Relaxed point defects in ScCu3 (Pmmn)

Each is one defect in a periodic cell, named by the atoms that it adds and removes. Nearby atoms may have rearranged, and its site needn't be the most stable one. Unless it was free, the lattice is the bulk crystal's, which may come from another functional.

One Sc vacancy (Cu48Sc15), relaxed in r2SCAN:
63
Lattice="5.4048 -8.8062 0 -5.4048 -8.8062 0 -5.4048 0 -9.3216" pbc="T T T"
Cu -4.023 -13.3 -8.572
Cu -6.867 -13.102 -8.585
Cu -6.438 -8.806 -8.641
Cu -3.942 -8.806 -8.571
Cu -6.867 -4.51 -8.585
Cu -4.023 -4.311 -8.572
Cu -1.354 -8.806 -8.417
Cu -5.433 -15.448 -7.915
Cu -5.404 -11.044 -7.889
Cu -5.404 -6.568 -7.889
Cu -5.433 -2.164 -7.915
Sc -2.722 -11.072 -7.687
Sc -8.149 -10.687 -7.712
Sc -8.149 -6.925 -7.712
Sc -2.722 -6.539 -7.687
Cu 0.359 -8.806 -6.672
Sc -5.435 -13.224 -6.296
Sc -5.286 -8.806 -6.266
Sc -5.435 -4.388 -6.296
Cu -2.728 -13.385 -6.137
Cu -2.598 -8.806 -6.129
Cu -2.728 -4.227 -6.137
Cu -8.046 -8.806 -5.666
Cu -4.181 -15.503 -5.479
Cu -4.181 -2.109 -5.479
Cu -4.021 -11.059 -5.363
Cu -6.67 -10.977 -5.397
Cu -1.277 -10.886 -5.428
Cu -1.277 -6.726 -5.428
Cu -6.67 -6.635 -5.397
Cu -4.021 -6.553 -5.363
Cu 0.858 -8.806 -4.221
Cu -4.038 -13.278 -3.945
Cu -1.414 -13.26 -3.944
Cu -3.96 -8.806 -3.894
Cu -1.494 -8.806 -3.946
Cu -1.414 -4.352 -3.944
Cu -4.038 -4.334 -3.945
Cu -6.437 -8.806 -3.828
Cu -0.033 -11.05 -3.254
Cu -0.033 -6.562 -3.254
Cu -5.386 -11.022 -3.2
Cu -5.386 -6.59 -3.2
Sc -2.742 -15.607 -3.115
Sc -2.742 -2.005 -3.115
Sc -2.697 -11.034 -3.009
Sc -2.697 -6.578 -3.009
Sc 0.048 -8.806 -1.716
Sc -0.025 -13.197 -1.602
Sc -0.025 -4.415 -1.602
Cu -2.719 -13.327 -1.481
Cu -2.719 -4.285 -1.481
Sc -5.258 -8.806 -1.412
Cu 2.821 -8.806 -1.253
Cu -2.643 -8.806 -1.203
Cu -1.339 -15.413 -0.731
Cu -4.024 -11.091 -0.744
Cu -1.345 -10.984 -0.716
Cu 1.331 -10.997 -0.733
Cu -1.345 -6.628 -0.716
Cu 1.331 -6.615 -0.733
Cu -4.024 -6.521 -0.744
Cu -1.339 -2.199 -0.731

One Cu vacancy (Cu47Sc16), relaxed in r2SCAN:
63
Lattice="5.4048 -8.8062 0 -5.4048 -8.8062 0 -5.4048 0 -9.3216" pbc="T T T"
Cu -4.018 -13.241 -8.598
Cu -6.851 -13.135 -8.593
Cu -6.571 -8.806 -8.59
Cu -4.042 -8.806 -8.612
Cu -1.54 -8.806 -8.608
Cu -6.851 -4.477 -8.593
Cu -4.018 -4.371 -8.598
Cu -5.451 -15.339 -7.981
Cu -5.451 -2.273 -7.981
Cu -5.415 -11.029 -7.901
Cu -5.415 -6.583 -7.901
Sc -2.722 -11.031 -7.671
Sc -8.148 -10.821 -7.71
Sc -8.148 -6.791 -7.71
Sc -2.722 -6.581 -7.671
Sc 0.029 -8.806 -6.486
Sc -5.405 -13.215 -6.303
Sc -5.369 -8.806 -6.258
Sc -5.405 -4.398 -6.303
Cu -2.703 -13.287 -6.104
Cu -2.691 -8.806 -6.074
Cu -2.703 -4.325 -6.104
Cu -8.051 -8.806 -5.844
Cu -4.111 -15.439 -5.421
Cu -6.715 -11.009 -5.391
Cu -4.057 -11.028 -5.358
Cu -1.329 -11.001 -5.398
Cu -6.715 -6.604 -5.391
Cu -4.057 -6.584 -5.358
Cu -1.329 -6.612 -5.398
Cu -4.111 -2.173 -5.421
Cu -1.308 -8.806 -4.033
Cu 1.249 -8.806 -3.961
Cu -4.038 -13.202 -3.933
Cu -1.371 -13.212 -3.944
Cu -4.029 -8.806 -3.889
Cu -4.038 -4.41 -3.933
Cu -1.371 -4.401 -3.944
Cu -6.623 -8.806 -3.807
Cu 0 -11.032 -3.251
Cu 0 -6.58 -3.251
Cu -5.393 -10.994 -3.201
Cu -5.393 -6.618 -3.201
Sc -2.713 -15.441 -3.079
Sc -2.713 -2.171 -3.079
Sc -2.678 -10.97 -3.02
Sc -2.678 -6.642 -3.02
Sc -0.025 -8.806 -1.665
Sc -0.023 -13.2 -1.612
Sc -0.023 -4.412 -1.612
Cu -2.711 -13.246 -1.461
Cu 2.704 -8.806 -1.466
Cu -2.711 -4.366 -1.461
Sc -5.316 -8.806 -1.419
Cu -2.7 -8.806 -1.187
Cu -4.027 -11.08 -0.756
Cu -4.027 -6.532 -0.756
Cu -1.374 -15.415 -0.741
Cu -1.352 -10.99 -0.71
Cu 1.337 -10.997 -0.734
Cu -1.352 -6.623 -0.71
Cu 1.337 -6.615 -0.734
Cu -1.374 -2.197 -0.741
